Relaxed surfaces of NiPt2 (P-3m1)

Miller indices refer to the conventional cell with roughly a = 2.7 Å, c = 6.5 Å. A slab's termination, or an adsorbate's site, needn't be the most stable one. Unless it was free, the lattice is the bulk crystal's, which may come from another functional.

A (0001) slab (2 Ni and 4 Pt atoms), relaxed in r2SCAN:
6
Lattice="2.7374 0 0 -1.3687 2.3707 0 0 0 24.8519" pbc="T T F"
Pt 1.369 0.79 7.136
Ni 0 0 9.168
Pt 0 1.58 11.213
Pt 1.369 0.79 13.639
Ni 0 0 15.684
Pt 0 1.58 17.716

A (0001) slab with H added as an adsorbate (1 H, 14 Ni and 28 Pt atoms, net moment 0.5 μB), relaxed in r2SCAN with the first 21 atoms held:
43
Lattice="-1.3687 7.112 0 -6.8435 2.3707 0 0 0 24.8519" pbc="T T F"
Pt -1.369 0.79 5.886
Pt -5.475 3.161 5.886
Pt -2.737 3.161 5.886
Pt -6.843 5.532 5.886
Pt -4.106 5.532 5.886
Pt -1.369 5.532 5.886
Pt -5.475 7.902 5.886
Ni 0 0 7.918
Ni -4.106 2.371 7.918
Ni -1.369 2.371 7.918
Ni -5.475 4.741 7.918
Ni -2.737 4.741 7.918
Ni -6.843 7.112 7.918
Ni -4.106 7.112 7.918
Pt -2.737 1.58 9.963
Pt -6.843 3.951 9.963
Pt -4.106 3.951 9.963
Pt -1.369 3.951 9.963
Pt -5.475 6.322 9.963
Pt -2.737 6.322 9.963
Pt -6.843 8.692 9.963
Pt -1.369 0.79 12.392
Pt -5.477 3.162 12.384
Pt -2.737 3.159 12.384
Pt -6.845 5.531 12.386
Pt -4.104 5.533 12.384
Pt -1.368 5.533 12.386
Pt -5.473 7.901 12.386
Ni -0.001 0.003 14.438
Ni -4.1 2.368 14.427
Ni -1.371 2.368 14.438
Ni -5.48 4.737 14.427
Ni -2.738 4.748 14.427
Ni -6.843 7.112 14.425
Ni -4.103 7.111 14.438
Pt -2.767 1.596 16.508
Pt -6.816 3.969 16.508
Pt -4.106 3.951 16.455
Pt -1.371 3.963 16.462
Pt -5.484 6.314 16.462
Pt -2.736 6.289 16.508
Pt -6.832 8.688 16.462
H -1.369 0.79 17.417

A (0001) slab with H added as an adsorbate (1 H, 14 Ni and 28 Pt atoms, net moment 0.6 μB), relaxed in r2SCAN with the first 21 atoms held:
43
Lattice="-1.3687 7.112 0 -6.8435 2.3707 0 0 0 24.8519" pbc="T T F"
Pt -1.369 0.79 5.886
Pt -5.475 3.161 5.886
Pt -2.737 3.161 5.886
Pt -6.843 5.532 5.886
Pt -4.106 5.532 5.886
Pt -1.369 5.532 5.886
Pt -5.475 7.902 5.886
Ni 0 0 7.918
Ni -4.106 2.371 7.918
Ni -1.369 2.371 7.918
Ni -5.475 4.741 7.918
Ni -2.737 4.741 7.918
Ni -6.843 7.112 7.918
Ni -4.106 7.112 7.918
Pt -2.737 1.58 9.963
Pt -6.843 3.951 9.963
Pt -4.106 3.951 9.963
Pt -1.369 3.951 9.963
Pt -5.475 6.322 9.963
Pt -2.737 6.322 9.963
Pt -6.843 8.692 9.963
Pt -1.37 0.789 12.386
Pt -5.473 3.16 12.386
Pt -2.738 3.163 12.391
Pt -6.844 5.533 12.386
Pt -4.104 5.531 12.391
Pt -1.37 5.53 12.391
Pt -5.475 7.902 12.389
Ni -1.326 2.346 14.433
Ni -6.843 2.42 14.433
Ni -4.105 2.372 14.434
Ni -5.517 4.717 14.433
Ni -2.737 4.741 14.445
Ni -6.845 7.113 14.434
Ni -4.106 7.11 14.434
Pt -2.74 1.582 16.466
Pt -4.106 3.953 16.468
Pt -1.371 3.95 16.468
Pt -5.472 6.323 16.466
Pt -2.736 6.32 16.468
Pt -6.844 8.689 16.466
Pt -6.843 3.951 16.595
H -6.843 3.951 18.163

A (0001) slab with H added as an adsorbate (1 H, 14 Ni and 28 Pt atoms, net moment 0.4 μB), relaxed in r2SCAN with the first 21 atoms held:
43
Lattice="-1.3687 7.112 0 -6.8435 2.3707 0 0 0 24.8519" pbc="T T F"
Pt -1.369 0.79 5.886
Pt -5.475 3.161 5.886
Pt -2.737 3.161 5.886
Pt -6.843 5.532 5.886
Pt -4.106 5.532 5.886
Pt -1.369 5.532 5.886
Pt -5.475 7.902 5.886
Ni 0 0 7.918
Ni -4.106 2.371 7.918
Ni -1.369 2.371 7.918
Ni -5.475 4.741 7.918
Ni -2.737 4.741 7.918
Ni -6.843 7.112 7.918
Ni -4.106 7.112 7.918
Pt -2.737 1.58 9.963
Pt -6.843 3.951 9.963
Pt -4.106 3.951 9.963
Pt -1.369 3.951 9.963
Pt -5.475 6.322 9.963
Pt -2.737 6.322 9.963
Pt -6.843 8.692 9.963
Pt -1.367 0.789 12.388
Pt -5.476 3.16 12.388
Pt -2.737 3.161 12.383
Pt -6.844 5.531 12.383
Pt -4.106 5.531 12.383
Pt -1.369 5.533 12.388
Pt -5.475 7.903 12.383
Ni 0 0 14.442
Ni -4.109 2.367 14.428
Ni -1.364 2.37 14.428
Ni -5.484 4.738 14.426
Ni -2.739 4.746 14.428
Ni -6.841 7.122 14.426
Ni -4.099 7.105 14.426
Pt -2.753 1.586 16.46
Pt -1.365 3.934 16.46
Pt -6.846 3.981 16.512
Pt -4.093 3.962 16.46
Pt -5.475 6.322 16.457
Pt -2.762 6.305 16.512
Pt -6.816 8.679 16.512
H 0 0 17.416

A (0001) slab with O2H added as an adsorbate (1 H, 14 Ni, 2 O and 28 Pt atoms, net moment 0.2 μB), relaxed in r2SCAN with the first 21 atoms held:
45
Lattice="-1.3687 7.112 0 -6.8435 2.3707 0 0 0 24.8519" pbc="T T F"
Pt -1.369 0.79 5.886
Pt -5.475 3.161 5.886
Pt -2.737 3.161 5.886
Pt -6.843 5.532 5.886
Pt -4.106 5.532 5.886
Pt -1.369 5.532 5.886
Pt -5.475 7.902 5.886
Ni 0 0 7.918
Ni -4.106 2.371 7.918
Ni -1.369 2.371 7.918
Ni -5.475 4.741 7.918
Ni -2.737 4.741 7.918
Ni -6.843 7.112 7.918
Ni -4.106 7.112 7.918
Pt -2.737 1.58 9.963
Pt -6.843 3.951 9.963
Pt -4.106 3.951 9.963
Pt -1.369 3.951 9.963
Pt -5.475 6.322 9.963
Pt -2.737 6.322 9.963
Pt -6.843 8.692 9.963
Pt -1.37 0.795 12.382
Pt -5.476 3.157 12.403
Pt -2.742 3.167 12.396
Pt -6.847 5.531 12.395
Pt -4.11 5.531 12.383
Pt -1.371 5.533 12.382
Pt -5.475 7.904 12.395
Ni -1.394 2.37 14.437
Ni -5.47 4.737 14.43
Ni -2.743 4.808 14.448
Ni -6.857 7.122 14.43
Ni -4.072 7.095 14.429
Ni -1.413 7.082 14.444
Ni -4.079 2.362 14.454
Pt -6.832 3.967 16.45
Pt -5.497 6.323 16.448
Pt -2.738 1.58 16.492
Pt -4.106 3.955 16.469
Pt -1.372 3.959 16.466
Pt -6.841 8.702 16.467
Pt -2.746 6.342 16.554
O -2.816 6.63 18.597
O -3.568 7.824 18.886
H -4.417 7.455 19.179
